Relaxed structures from a DFT study of gaseous RuClBr2; name: dibromochlororuthenium

They can include metastable forms and fragments. An ion may have rearranged or come apart. Learned potentials proposed many of the starting structures.

The neutral form of RuClBr2 (2 Br, 1 Cl and 1 Ru atoms, quartet), relaxed in ωB97X-D3(BJ):
4
pbc="F F F"
Ru 0.135 0.144 -0.215
Cl -0.666 -0.369 -2.199
Br 1.61 1.332 1.142
Br -1.079 -1.107 1.272

The cation of RuClBr2 (2 Br, 1 Cl and 1 Ru atoms, charge +1, triplet), relaxed in ωB97X-D3(BJ):
4
pbc="F F F"
Ru 0.007 -0.021 -0.055
Cl -0.347 -0.131 -2.115
Br 1.569 1.32 0.78
Br -1.229 -1.168 1.39

The anion of RuClBr2 (2 Br, 1 Cl and 1 Ru atoms, charge -1, quintet), relaxed in ωB97X-D3(BJ):
4
pbc="F F F"
Ru -0.003 -0.008 -0.043
Cl -0.361 -0.197 -2.341
Br 1.721 1.53 0.833
Br -1.357 -1.325 1.551
